Relaxed structures: Pnma IrSi(101) on I41/amd BaCu2O2(112)

2 cells of IrSi(101) on 1 of BaCu2O2(112), with [010] along [11-1]; the film is strained by −1.0% and −3.5% in the plane and +2.4% along its normal. The learned potential PET-MAD placed the film on the substrate, for up to three pairs of terminations. DFT then relaxed up to 6 Å on each side of the interface, with the rest of the substrate held and the rest of the film rigid, and the same atoms of each slab alone.

The interface (12 Ba, 24 Cu, 24 Ir, 24 O and 24 Si atoms), relaxed in r2SCAN+rVV10:
108
Lattice="6.4295 0 0 0 8.0507 0 0 0 44.8" pbc="T T F"
Cu 0.6 4.772 6.848
O 2.097 3.774 6.906
O 5.758 6.007 6.988
Ba 3.591 5.542 8.005
Cu 1.831 2.728 8.323
Ba 0.251 7.869 8.274
Cu 6.06 3.548 8.577
Cu 3.141 0.823 9.909
O 1.629 1.827 9.892
O 4.842 3.99 9.918
O 4.72 7.975 9.884
O 1.451 6.064 9.962
Cu 6.22 5.235 10.294
Ba 5.963 1.958 11.439
Ba 2.744 4.033 11.408
Cu 4.451 6.958 11.391
Cu 1.253 7.082 11.449
O 0.904 0 12.95
Cu 2.431 1.006 13.015
Cu 5.646 5.032 13.015
O 4.119 6.038 12.95
O 3.958 2.013 13.08
O 0.743 4.025 13.08
Ba 5.298 0 14.585
Cu 0.476 3.019 14.585
Cu 3.691 3.019 14.585
Ba 2.084 6.038 14.585
O 0.21 2.013 16.089
O 3.425 4.025 16.089
O 3.263 0 16.219
Cu 1.737 1.006 16.154
Cu 4.951 5.032 16.154
O 0.048 6.038 16.219
Ba 4.604 2.013 17.723
Ba 1.389 4.025 17.723
Cu 2.997 7.044 17.723
Cu 6.211 7.044 17.723
O 5.945 0 19.228
O 2.73 6.038 19.228
Cu 1.042 1.006 19.293
Cu 4.257 5.032 19.293
O 2.569 2.013 19.358
O 5.783 4.025 19.358
Cu 5.662 2.906 20.775
Cu 2.421 3.119 20.787
Ba 3.868 7.977 20.846
Ba 0.631 6.033 20.907
O 5.369 1.683 22.05
O 2.242 4.207 22.235
Cu 0.489 0.865 22.455
Cu 3.765 5.163 22.52
O 1.997 7.933 22.648
O 5.169 6.193 22.936
Ba 3.559 2.177 23.705
Ba 0.681 4.695 24.279
Cu 1.843 7.739 24.516
Cu 4.343 6.792 24.642
Cu 6.049 0.495 24.906
O 5.906 2.53 24.854
O 2.625 3.392 25.726
Si 5.933 2.498 26.527
Si 5.897 6.839 26.55
Si 2.789 7.062 26.46
Si 2.699 2.242 26.928
Ir 1.007 0.609 27.116
Ir 4.472 0.675 27.125
Ir 2.713 4.853 27.253
Ir 5.971 4.666 27.422
Ir 1.27 2.881 28.831
Ir 4.2 2.89 28.825
Ir 2.761 7.046 28.906
Ir 5.921 7.001 28.971
Si 4.312 5.239 29.074
Si 1.158 5.267 29.079
Si 1.113 0.666 29.627
Si 4.357 0.689 29.642
Si 5.95 2.572 30.555
Si 2.733 2.537 30.675
Si 2.736 5.997 31.143
Si 5.947 5.992 31.151
Ir 1.137 4.274 31.346
Ir 4.331 4.268 31.35
Ir 2.731 0.297 31.408
Ir 5.955 0.326 31.401
Ir 2.734 2.476 33.129
Ir 5.949 2.476 33.129
Ir 1.126 6.471 33.076
Ir 4.34 6.471 33.076
Si 1.128 0.772 33.367
Si 4.343 0.772 33.367
Si 1.126 4.215 33.87
Si 4.341 4.215 33.87
Si 2.735 6.085 34.845
Si 5.949 6.085 34.845
Si 2.735 1.482 35.442
Si 5.949 1.482 35.442
Ir 2.731 3.858 35.624
Ir 5.946 3.858 35.624
Ir 1.124 7.758 35.571
Ir 4.339 7.758 35.571
Ir 1.126 1.988 37.192
Ir 4.341 1.988 37.192
Ir 2.732 6.079 37.35
Ir 5.947 6.079 37.35
Si 1.125 4.285 37.578
Si 4.339 4.285 37.578
Si 1.12 7.821 37.983
Si 4.335 7.821 37.983

The strained slab of Pnma IrSi(101) alone (24 Ir and 24 Si atoms), relaxed in r2SCAN+rVV10:
48
Lattice="6.4295 0 0 0 8.0507 0 0 0 25.6" pbc="T T F"
Si 2.736 6.864 7.05
Si 5.951 6.864 7.05
Si 2.736 2.368 7.465
Si 5.951 2.368 7.465
Ir 1.129 0.563 7.644
Ir 4.344 0.563 7.644
Ir 2.737 4.674 7.868
Ir 5.951 4.674 7.868
Ir 1.129 2.801 9.389
Ir 4.344 2.801 9.389
Ir 2.736 6.976 9.477
Ir 5.951 6.976 9.477
Si 1.129 5.184 9.597
Si 4.344 5.184 9.597
Si 1.129 0.595 10.18
Si 4.344 0.595 10.18
Si 2.736 2.474 11.191
Si 5.951 2.474 11.191
Si 2.736 5.926 11.688
Si 5.951 5.926 11.688
Ir 1.129 4.206 11.889
Ir 4.344 4.206 11.889
Ir 2.737 0.235 11.962
Ir 5.951 0.235 11.962
Ir 1.128 6.398 13.628
Ir 4.343 6.398 13.628
Ir 2.737 2.404 13.681
Ir 5.951 2.404 13.681
Si 1.131 0.7 13.919
Si 4.345 0.7 13.919
Si 1.129 4.142 14.421
Si 4.344 4.142 14.421
Si 2.737 6.013 15.397
Si 5.952 6.013 15.397
Si 2.737 1.41 15.994
Si 5.952 1.41 15.994
Ir 1.127 7.686 16.123
Ir 4.341 7.686 16.123
Ir 2.733 3.786 16.176
Ir 5.948 3.786 16.176
Ir 1.129 1.915 17.744
Ir 4.343 1.915 17.744
Ir 2.735 6.007 17.902
Ir 5.949 6.007 17.902
Si 1.127 4.212 18.13
Si 4.342 4.212 18.13
Si 1.123 7.748 18.534
Si 4.338 7.748 18.534
